Relaxed structures: Fm-3m NaCl(100) on I4/mmm Nd2O2Te(102)

4 cells of NaCl(100) on 1 of Nd2O2Te(102), with [011] along [010]; the film is strained by +3.1% and −3.2% in the plane and +0.2% along its normal. The learned potential PET-MAD placed the film on the substrate, for up to three pairs of terminations. DFT then relaxed up to 6 Å on each side of the interface, with the rest of the substrate held and the rest of the film rigid, and the same atoms of each slab alone.

The interface (28 Cl, 28 Na, 22 Nd, 22 O and 11 Te atoms), relaxed in r2SCAN+rVV10:
111
Lattice="4.0456 0 0 0 15.1958 0 0 0 50.4" pbc="T T F"
Nd 2.021 13.281 6.501
O 4.043 14.238 6.891
O 0.002 6.826 7.04
Te 4.045 10.634 6.95
Nd 2.023 7.827 7.578
Nd 0 4.761 8.192
Te 2.018 2.063 8.702
O 2.022 13.443 8.73
O 2.023 5.813 8.761
Nd 4.044 14.524 9.293
Nd 2.021 11.341 9.87
Te 4.045 8.583 10.45
O 0.001 4.803 10.505
O 4.045 12.415 10.476
Nd 2.022 5.822 11.168
Nd 4.045 2.685 11.581
O 2.023 3.74 12.252
O 2.023 11.338 12.252
Te 2.023 15.137 12.252
Nd 0 12.325 12.872
Nd 2.023 9.275 13.343
O 0 2.663 13.964
Te 0 6.462 13.964
O 0 10.261 13.964
Nd 2.023 3.65 14.584
Nd 0 0.6 15.056
O 2.023 1.586 15.676
O 2.023 9.184 15.676
Te 2.023 12.983 15.676
Nd 0 10.17 16.296
Nd 2.023 7.121 16.768
O 0 0.509 17.388
Te 0 4.308 17.388
O 0 8.107 17.388
Nd 2.023 1.496 18.009
Nd 0 13.642 18.48
O 2.023 7.03 19.1
Te 2.023 10.829 19.1
O 2.023 14.628 19.1
Nd 0 8.015 19.737
Nd 2.023 4.97 20.224
Te 4.045 2.192 20.835
O 0 13.537 20.801
O 0 5.955 20.86
Nd 2.023 14.583 21.401
Nd 0 11.474 21.922
O 2.023 12.479 22.46
O 2.022 4.869 22.572
Te 2.023 8.692 22.557
Nd 0 5.873 23.198
Nd 2.022 2.887 23.752
Te 0 0.036 24.098
O 4.045 3.826 24.329
O 0 11.603 24.379
Nd 2.022 12.621 24.683
Na 0 9.357 25.041
Cl 2.022 6.307 25.653
Na 4.045 4.515 26.55
Cl 2.022 10.324 26.842
Cl 2.022 2.592 26.896
Na 4.045 0.705 27.064
Cl 2.022 13.87 27.344
Na 4.045 11.96 27.451
Cl 4.044 4.583 29.667
Na 2.021 2.684 29.762
Cl 4.044 0.753 29.868
Na 2.021 6.473 29.85
Cl 4.044 8.303 29.878
Na 2.021 10.116 29.86
Cl 4.044 12.077 30.022
Na 2.021 14.036 30.014
Na 4.043 0.729 32.679
Cl 2.021 2.628 32.679
Na 4.043 4.527 32.679
Cl 2.021 6.427 32.679
Na 4.043 8.326 32.679
Cl 2.021 10.226 32.679
Na 4.043 12.125 32.679
Cl 2.021 14.025 32.679
Cl 4.043 0.729 35.46
Na 2.021 2.628 35.46
Cl 4.043 4.527 35.46
Na 2.021 6.427 35.46
Cl 4.043 8.326 35.46
Na 2.021 10.226 35.46
Cl 4.043 12.125 35.46
Na 2.021 14.025 35.46
Na 4.043 0.729 38.242
Cl 2.021 2.628 38.242
Na 4.043 4.527 38.242
Cl 2.021 6.427 38.242
Na 4.043 8.326 38.242
Cl 2.021 10.226 38.242
Na 4.043 12.125 38.242
Cl 2.021 14.025 38.242
Cl 4.045 0.729 41.01
Na 2.03 2.634 41.04
Cl 4.045 4.528 41.01
Na 2.03 6.433 41.04
Cl 4.045 8.327 41.01
Na 2.03 10.232 41.04
Cl 4.045 12.126 41.01
Na 2.03 14.031 41.04
Na 0 0.729 43.748
Na 0 4.527 43.748
Na 0 8.326 43.748
Na 0 12.125 43.748
Cl 2.022 2.626 43.854
Cl 2.022 6.425 43.854
Cl 2.022 10.224 43.854
Cl 2.022 14.023 43.854

The strained slab of Fm-3m NaCl(100) alone (28 Cl and 28 Na atoms), relaxed in r2SCAN+rVV10:
56
Lattice="4.0456 0 0 0 15.1958 0 0 0 30.24" pbc="T T F"
Cl 2.019 2.615 6.734
Cl 2.02 6.412 6.733
Cl 2.02 10.213 6.731
Cl 2.02 14.012 6.729
Na 4.042 0.718 6.839
Na 4.043 4.514 6.841
Na 4.043 8.311 6.836
Na 4.043 12.113 6.839
Na 2.016 2.616 9.537
Na 2.017 6.414 9.534
Na 2.019 10.213 9.533
Na 2.016 14.011 9.532
Cl 4.039 0.715 9.57
Cl 4.039 4.514 9.571
Cl 4.041 8.314 9.569
Cl 4.041 12.114 9.569
Na 4.042 0.72 12.336
Cl 2.019 2.619 12.336
Na 4.042 4.518 12.336
Cl 2.019 6.418 12.336
Na 4.042 8.317 12.336
Cl 2.019 10.217 12.336
Na 4.042 12.116 12.336
Cl 2.019 14.016 12.336
Cl 4.042 0.72 15.117
Na 2.019 2.619 15.117
Cl 4.042 4.518 15.117
Na 2.019 6.418 15.117
Cl 4.042 8.317 15.117
Na 2.019 10.217 15.117
Cl 4.042 12.116 15.117
Na 2.019 14.016 15.117
Na 4.042 0.72 17.898
Cl 2.019 2.619 17.898
Na 4.042 4.518 17.898
Cl 2.019 6.418 17.898
Na 4.042 8.317 17.898
Cl 2.019 10.217 17.898
Na 4.042 12.116 17.898
Cl 2.019 14.016 17.898
Cl 4.043 0.72 20.666
Na 2.029 2.625 20.697
Cl 4.043 4.519 20.666
Na 2.029 6.424 20.697
Cl 4.043 8.318 20.666
Na 2.029 10.223 20.697
Cl 4.043 12.117 20.666
Na 2.029 14.022 20.697
Na 4.044 0.719 23.405
Na 4.044 4.518 23.405
Na 4.044 8.317 23.405
Na 4.044 12.116 23.405
Cl 2.02 2.617 23.511
Cl 2.02 6.416 23.511
Cl 2.02 10.215 23.511
Cl 2.02 14.014 23.511
